Relaxed crystal structures

GeSb3Te6 (R-3m), relaxed in r2SCAN+rVV10:
{"group": "R-3m", "cell": {"a": 8.379, "c": 30.943}, "sites": [["Ge", "6c", 0, 0, 0.3949], ["Sb", "18h", 0.4992, 0.5008, 0.398], ["Te", "3a", 0, 0, 0], ["Te", "9e", 0.5, 0, 0], ["Te", "6c", 0, 0, 0.7879], ["Te", "18h", 0.5072, 0.4928, 0.784]]}

Pt2Au3GeTe12 (P2/m), relaxed in r2SCAN+rVV10:
{"group": "P2/m", "cell": {"a": 7.263, "b": 12.259, "c": 5.289, "beta": 90.36}, "sites": [["Ge", "1a", 0, 0, 0], ["Pt", "2i", 0, 0.3345, 0], ["Au", "1e", 0.5, 0.5, 0], ["Au", "2j", 0.5, 0.1665, 0], ["Te", "2m", 0.342, 0, 0.2728], ["Te", "4o", 0.3264, 0.3343, 0.2506], ["Te", "2n", 0.8616, 0.5, 0.2838], ["Te", "4o", 0.8558, 0.1756, 0.3008]]}

HfGeSb6Te12 (P3m1), relaxed in r2SCAN+rVV10:
{"group": "P3m1", "cell": {"a": 8.5, "c": 10.572}, "sites": [["Hf", "1a", 0, 0, 0.1819], ["Ge", "1c", "2/3", "1/3", 0.8229], ["Sb", "3d", 0.499, 0.501, 0.154], ["Sb", "3d", 0.8321, 0.1679, 0.5321], ["Te", "3d", 0.8437, 0.1563, 0.0054], ["Te", "1b", "1/3", "2/3", 0.9905], ["Te", "3d", 0.1615, 0.8385, 0.3326], ["Te", "1c", "2/3", "1/3", 0.3419], ["Te", "3d", 0.5002, 0.4998, 0.6865], ["Te", "1a", 0, 0, 0.6929]]}

TiGeSb6Te12 (P3m1), relaxed in r2SCAN+rVV10:
{"group": "P3m1", "cell": {"a": 8.455, "c": 10.51}, "sites": [["Ti", "1a", 0, 0, 0.1834], ["Ge", "1c", "2/3", "1/3", 0.8265], ["Sb", "3d", 0.4991, 0.5009, 0.153], ["Sb", "3d", 0.8327, 0.1673, 0.5318], ["Te", "3d", 0.8466, 0.1534, 0.008], ["Te", "1b", "1/3", "2/3", 0.9881], ["Te", "3d", 0.1567, 0.8433, 0.3284], ["Te", "1c", "2/3", "1/3", 0.3422], ["Te", "3d", 0.4998, 0.5002, 0.6877], ["Te", "1a", 0, 0, 0.6957]]}

CuIrTe2 (R-3m), relaxed in r2SCAN+rVV10:
{"group": "R-3m", "cell": {"a": 4.072, "c": 35.354}, "sites": [["Cu", "6c", 0, 0, 0.349], ["Ir", "6c", 0, 0, 0.4249], ["Te", "6c", 0, 0, 0.7221], ["Te", "6c", 0, 0, 0.1292]]}

HfSb6SiTe12 (P3m1), relaxed in r2SCAN+rVV10:
{"group": "P3m1", "cell": {"a": 8.498, "c": 10.5}, "sites": [["Hf", "1a", 0, 0, 0.1814], ["Si", "1c", "2/3", "1/3", 0.8218], ["Sb", "3d", 0.4994, 0.5006, 0.152], ["Sb", "3d", 0.8322, 0.1678, 0.5323], ["Te", "3d", 0.8431, 0.1569, 0.0025], ["Te", "1b", "1/3", "2/3", 0.9886], ["Te", "3d", 0.1616, 0.8384, 0.3329], ["Te", "1c", "2/3", "1/3", 0.3417], ["Te", "3d", 0.5032, 0.4968, 0.6912], ["Te", "1a", 0, 0, 0.694]]}

PdSb18Te9 (P2/m), relaxed in r2SCAN+rVV10:
{"group": "P2/m", "cell": {"a": 7.462, "b": 12.942, "c": 18.122, "beta": 89.92}, "sites": [["Pd", "2m", 0.3306, 0, 0.2831], ["Te", "1a", 0, 0, 0], ["Te", "2i", 0, 0.3339, 0], ["Te", "1e", 0.5, 0.5, 0], ["Te", "2j", 0.5, 0.167, 0], ["Sb", "2m", 0.3332, 0, 0.1078], ["Sb", "4o", 0.3339, 0.3346, 0.108], ["Sb", "2n", 0.8325, 0.5, 0.1093], ["Sb", "4o", 0.8321, 0.1681, 0.1064], ["Te", "2m", 0.6669, 0, 0.2013], ["Te", "4o", 0.6658, 0.3331, 0.202], ["Te", "2n", 0.1668, 0.5, 0.2017], ["Te", "4o", 0.1661, 0.1671, 0.2021], ["Sb", "2m", -0.0062, 0, 0.3517], ["Sb", "4o", -0.0005, 0.3342, 0.3504], ["Sb", "2n", 0.4984, 0.5, 0.3505], ["Sb", "4o", 0.5037, 0.1698, 0.3519], ["Sb", "2m", 0.3337, 0, 0.4361], ["Sb", "4o", 0.3297, 0.3349, 0.4354], ["Sb", "2n", 0.8304, 0.5, 0.4347], ["Sb", "4o", 0.8385, 0.1699, 0.4369]]}

SbTe (Pm), relaxed in r2SCAN+rVV10:
{"group": "Pm", "cell": {"a": 7.36, "b": 4.239, "c": 10.547, "beta": 104.42}, "sites": [["Te", "1a", 0, 0, 0], ["Te", "1b", 0.496, 0.5, -0.0013], ["Sb", "1a", 0.3944, 0, 0.1765], ["Sb", "1b", 0.893, 0.5, 0.1681], ["Te", "1a", 0.7938, 0, 0.3634], ["Te", "1b", 0.2891, 0.5, 0.3564], ["Sb", "1a", 0.1942, 0, 0.5824], ["Sb", "1b", 0.7022, 0.5, 0.5649], ["Te", "1a", 0.5891, 0, 0.7295], ["Sb", "1b", 0.0887, 0.5, 0.7401]]}

BiTe (Pm), relaxed in r2SCAN+rVV10:
{"group": "Pm", "cell": {"a": 7.602, "b": 4.398, "c": 10.711, "beta": 105.81}, "sites": [["Te", "1a", 0, 0, 0], ["Te", "1b", 0.4949, 0.5, -0.0044], ["Bi", "1a", 0.3965, 0, 0.1723], ["Bi", "1b", 0.8995, 0.5, 0.1697], ["Te", "1a", 0.8032, 0, 0.3621], ["Te", "1b", 0.2989, 0.5, 0.3561], ["Bi", "1a", 0.2015, 0, 0.5856], ["Bi", "1b", 0.7057, 0.5, 0.5658], ["Te", "1a", 0.6005, 0, 0.7268], ["Bi", "1b", 0.1089, 0.5, 0.7565]]}

Bi2Sb3Te5 (Pm), relaxed in r2SCAN+U+rVV10:
{"group": "Pm", "cell": {"a": 7.458, "b": 4.301, "c": 10.602, "beta": 104.52}, "sites": [["Te", "1a", 0, 0, 0], ["Te", "1b", 0.4961, 0.5, -0.0006], ["Bi", "1a", 0.3957, 0, 0.1807], ["Bi", "1b", 0.8951, 0.5, 0.1735], ["Te", "1a", 0.7978, 0, 0.3758], ["Te", "1b", 0.2945, 0.5, 0.3693], ["Sb", "1a", 0.1973, 0, 0.591], ["Sb", "1b", 0.7042, 0.5, 0.5728], ["Te", "1a", 0.5898, 0, 0.7331], ["Sb", "1b", 0.0914, 0.5, 0.7452]]}

MnSb10Te7 (P-3m1), relaxed in r2SCAN+rVV10:
{"group": "P-3m1", "cell": {"a": 8.573, "c": 17.526}, "sites": [["Te", "1a", 0, 0, 0], ["Te", "3e", 0.5, 0, 0], ["Sb", "6i", 0.1657, 0.8343, 0.1107], ["Mn", "2d", "2/3", "1/3", 0.0979], ["Te", "2d", "1/3", "2/3", 0.2129], ["Te", "6i", 0.8246, 0.1754, 0.1972], ["Sb", "6i", 0.4965, 0.5035, 0.3407], ["Sb", "2c", 0, 0, 0.3411], ["Te", "2d", "2/3", "1/3", 0.428], ["Sb", "6i", 0.1649, 0.8351, 0.4308]]}

Bi10MnTe7 (P-3m1), relaxed in r2SCAN+U+rVV10:
{"group": "P-3m1", "cell": {"a": 8.826, "c": 18.114}, "sites": [["Te", "1a", 0, 0, 0], ["Te", "3e", 0.5, 0, 0], ["Bi", "6i", 0.1657, 0.8343, 0.1092], ["Mn", "2d", "2/3", "1/3", 0.0979], ["Te", "2d", "1/3", "2/3", 0.207], ["Te", "6i", 0.8231, 0.1769, 0.1935], ["Bi", "6i", 0.4975, 0.5025, 0.3362], ["Bi", "2c", 0, 0, 0.335], ["Te", "2d", "2/3", "1/3", 0.421], ["Bi", "6i", 0.1645, 0.8355, 0.4299]]}

Bi10MnTe7 (P-3m1), relaxed in r2SCAN+rVV10:
{"group": "P-3m1", "cell": {"a": 8.819, "c": 18.103}, "sites": [["Te", "1a", 0, 0, 0], ["Te", "3e", 0.5, 0, 0], ["Bi", "6i", 0.1658, 0.8342, 0.1092], ["Mn", "2d", "2/3", "1/3", 0.097], ["Te", "2d", "1/3", "2/3", 0.2071], ["Te", "6i", 0.8216, 0.1784, 0.1926], ["Bi", "6i", 0.4976, 0.5024, 0.336], ["Bi", "2c", 0, 0, 0.3342], ["Te", "2d", "2/3", "1/3", 0.4212], ["Bi", "6i", 0.1643, 0.8357, 0.4296]]}

Bi10MnTe7 (P3m1), relaxed in r2SCAN+rVV10:
{"group": "P3m1", "cell": {"a": 4.414, "c": 36.119}, "sites": [["Te", "1a", 0, 0, 0], ["Bi", "1b", "1/3", "2/3", 0.0469], ["Te", "1c", "2/3", "1/3", 0.1045], ["Mn", "1a", 0, 0, 0.1465], ["Te", "1b", "1/3", "2/3", 0.1882], ["Bi", "1c", "2/3", "1/3", 0.246], ["Te", "1a", 0, 0, 0.2929], ["Bi", "1b", "1/3", "2/3", 0.3664], ["Bi", "1c", "2/3", "1/3", 0.4123], ["Te", "1a", 0, 0, 0.4853], ["Bi", "1b", "1/3", "2/3", 0.5326], ["Te", "1c", "2/3", "1/3", 0.5885], ["Bi", "1a", 0, 0, 0.6442], ["Te", "1b", "1/3", "2/3", 0.6917], ["Bi", "1c", "2/3", "1/3", 0.7639], ["Bi", "1a", 0, 0, 0.8098], ["Bi", "1b", "1/3", "2/3", 0.8812], ["Bi", "1c", "2/3", "1/3", 0.9271]]}

Bi10MnTe7 (C2/m), relaxed in r2SCAN+rVV10:
{"group": "C2/m", "cell": {"a": 15.268, "b": 8.813, "c": 19.681, "beta": 112.81}, "sites": [["Te", "2a", 0, 0, 0], ["Te", "2b", 0, 0.5, 0], ["Te", "4e", 0.25, 0.25, 0], ["Bi", "4i", 0.2202, 0, 0.109], ["Bi", "8j", 0.9715, 0.2485, 0.109], ["Mn", "4i", 0.7152, 0, 0.0971], ["Te", "4i", 0.4366, 0, 0.2068], ["Te", "4i", 0.918, 0, 0.1925], ["Te", "8j", 0.6853, 0.2329, 0.1924], ["Bi", "4i", 0.6645, 0, 0.3367], ["Bi", "8j", 0.9188, 0.2548, 0.3361], ["Bi", "4i", 0.167, 0, 0.3334], ["Te", "4i", 0.8763, 0, 0.4206], ["Bi", "4i", 0.3786, 0, 0.4299], ["Bi", "8j", 0.1322, 0.245, 0.4295]]}
